Relaxed crystal structures

Co4Ga (P-1), relaxed in r2SCAN:
{"group": "P-1", "cell": {"a": 4.39, "b": 6.689, "c": 8.681, "alpha": 101.53, "beta": 98.73, "gamma": 109.93}, "sites": [["Co", "2i", 0.0007, 0.2479, 0.3766], ["Co", "2i", 0.0036, 0.7513, 0.1249], ["Co", "2i", 0.197, 0.1444, 0.6262], ["Co", "2i", 0.1982, 0.6453, 0.8782], ["Co", "2i", 0.3956, 0.5474, 0.624], ["Co", "2i", 0.4022, 0.051, 0.3762], ["Co", "2i", 0.4025, 0.0511, 0.8743], ["Co", "2i", 0.4106, 0.5557, 0.1229], ["Ga", "2i", 0.2018, 0.6509, 0.3733], ["Ga", "2i", 0.2082, 0.1589, 0.1297]]}

BaCo2Si2 (I4/mmm), relaxed in r2SCAN:
{"group": "I4/mmm", "cell": {"a": 3.899, "c": 12.283}, "sites": [["Ba", "2a", 0, 0, 0], ["Co", "4d", 0, 0.5, 0.25], ["Si", "4e", 0, 0, 0.3376]]}

Co2TaTe2 (P21/m), relaxed in r2SCAN:
{"group": "P2_1/m", "cell": {"a": 6.566, "b": 3.68, "c": 8.877, "beta": 102.59}, "sites": [["Ta", "2e", 0.6934, 0.25, 0.0707], ["Co", "2e", 0.2936, 0.25, 0.1174], ["Co", "2e", 1.0185, 0.75, 0.0984], ["Te", "2e", 0.0459, 0.25, 0.3067], ["Te", "2e", 0.5206, 0.75, 0.2699]]}

Co2HfTe2 (P-3m1), relaxed in r2SCAN:
{"group": "P-3m1", "cell": {"a": 4.236, "c": 7.296}, "sites": [["Hf", "1a", 0, 0, 0], ["Te", "2d", "1/3", "2/3", 0.2606], ["Co", "2d", "1/3", "2/3", 0.8941]]}

Co7Al4Te2 (P4mm), relaxed in r2SCAN:
{"group": "P4mm", "cell": {"a": 3.977, "c": 11.449}, "sites": [["Co", "2c", 0.5, 0, 0], ["Co", "2c", 0.5, 0, 0.2505], ["Co", "2c", 0.5, 0, 0.751], ["Co", "1b", 0.5, 0.5, 0.3754], ["Al", "1a", 0, 0, 0.122], ["Al", "1b", 0.5, 0.5, 0.125], ["Al", "1a", 0, 0, 0.8709], ["Al", "1b", 0.5, 0.5, 0.8775], ["Te", "1a", 0, 0, 0.3983], ["Te", "1b", 0.5, 0.5, 0.6147]]}

Fe7Co8Te2 (P4mm), relaxed in r2SCAN:
{"group": "P4mm", "cell": {"a": 4.025, "c": 14.285}, "sites": [["Fe", "1a", 0, 0, 0], ["Fe", "1b", 0.5, 0.5, -0.0007], ["Co", "2c", 0.5, 0, 0.0996], ["Co", "2c", 0.5, 0, 0.903], ["Fe", "1a", 0, 0, 0.199], ["Fe", "1b", 0.5, 0.5, 0.1968], ["Fe", "1a", 0, 0, 0.8012], ["Fe", "1b", 0.5, 0.5, 0.8016], ["Co", "2c", 0.5, 0, 0.2966], ["Co", "2c", 0.5, 0, 0.7092], ["Fe", "1b", 0.5, 0.5, 0.3964], ["Te", "1a", 0, 0, 0.4211], ["Te", "1b", 0.5, 0.5, 0.5939]]}

Co6Ni5Te2 (P4mm), relaxed in r2SCAN:
{"group": "P4mm", "cell": {"a": 3.625, "c": 12.967}, "sites": [["Co", "2c", 0.5, 0, 0], ["Co", "1a", 0, 0, 0.1276], ["Co", "1b", 0.5, 0.5, 0.1286], ["Co", "1a", 0, 0, 0.8712], ["Co", "1b", 0.5, 0.5, 0.8712], ["Ni", "2c", 0.5, 0, 0.2587], ["Ni", "2c", 0.5, 0, 0.7404], ["Ni", "1b", 0.5, 0.5, 0.409], ["Te", "1a", 0, 0, 0.4034], ["Te", "1b", 0.5, 0.5, 0.6075]]}

Co12Ni9Te4 (P4mm), relaxed in r2SCAN:
{"group": "P4mm", "cell": {"a": 5.093, "c": 13.1}, "sites": [["Co", "4d", 0.2504, 0.2504, 0], ["Co", "2c", 0.5, 0, 0.1277], ["Co", "1a", 0, 0, 0.1272], ["Co", "1b", 0.5, 0.5, 0.1292], ["Co", "2c", 0.5, 0, 0.8718], ["Co", "1a", 0, 0, 0.8715], ["Co", "1b", 0.5, 0.5, 0.8715], ["Ni", "4d", 0.249, 0.249, 0.2579], ["Ni", "4d", 0.2511, 0.2511, 0.7416], ["Ni", "1a", 0, 0, 0.4125], ["Te", "2c", 0.5, 0, 0.3962], ["Te", "1a", 0, 0, 0.6095], ["Te", "1b", 0.5, 0.5, 0.6069]]}

Co12Ni9Te4 (Cmcm), relaxed in r2SCAN:
{"group": "Cmcm", "cell": {"a": 3.554, "b": 113.412, "c": 3.557}, "sites": [["Co", "4c", 0, 0.0076, 0.25], ["Ni", "4c", 0.5, 0.0074, 0.75], ["Co", "4c", 0, 0.0223, 0.75], ["Co", "4c", 0.5, 0.0222, 0.25], ["Ni", "4c", 0, 0.0375, 0.25], ["Ni", "4c", 0.5, 0.0375, 0.75], ["Te", "4c", 0, 0.0533, 0.75], ["Te", "4c", 0.5, 0.0827, 0.25], ["Ni", "4c", 0, 0.0984, 0.25], ["Ni", "4c", 0.5, 0.0984, 0.75], ["Co", "4c", 0, 0.1137, 0.75], ["Co", "4c", 0.5, 0.1136, 0.25], ["Co", "4c", 0, 0.1287, 0.25], ["Co", "4c", 0.5, 0.1287, 0.75], ["Co", "4c", 0, 0.1439, 0.75], ["Co", "4c", 0.5, 0.1437, 0.25], ["Ni", "4c", 0, 0.159, 0.25], ["Ni", "4c", 0.5, 0.159, 0.75], ["Te", "4c", 0, 0.1747, 0.75], ["Te", "4c", 0.5, 0.204, 0.25], ["Ni", "4c", 0, 0.2197, 0.25], ["Ni", "4c", 0.5, 0.2197, 0.75], ["Co", "4c", 0, 0.235, 0.75], ["Co", "4c", 0.5, 0.2349, 0.25], ["Co", "4c", 0, 0.25, 0.25]]}

Co12Ni9Te4 (Pmm2), relaxed in r2SCAN:
{"group": "Pmm2", "cell": {"a": 3.596, "b": 7.158, "c": 13.19}, "sites": [["Co", "1c", 0.5, 0, 0], ["Co", "1d", 0.5, 0.5, -0.0001], ["Co", "2g", 0, 0.2497, 0.0001], ["Co", "1a", 0, 0, 0.1278], ["Co", "1b", 0, 0.5, 0.1283], ["Co", "2h", 0.5, 0.2497, 0.1281], ["Co", "1a", 0, 0, 0.8715], ["Co", "1b", 0, 0.5, 0.8716], ["Co", "2h", 0.5, 0.249, 0.8721], ["Ni", "1c", 0.5, 0, 0.2577], ["Ni", "1d", 0.5, 0.5, 0.2566], ["Ni", "2g", 0, 0.249, 0.2575], ["Ni", "1c", 0.5, 0, 0.7404], ["Ni", "1d", 0.5, 0.5, 0.743], ["Ni", "2g", 0, 0.2492, 0.742], ["Ni", "1a", 0, 0, 0.4089], ["Te", "2h", 0.5, 0.2567, 0.3975], ["Te", "1a", 0, 0, 0.607], ["Te", "1b", 0, 0.5, 0.6108]]}
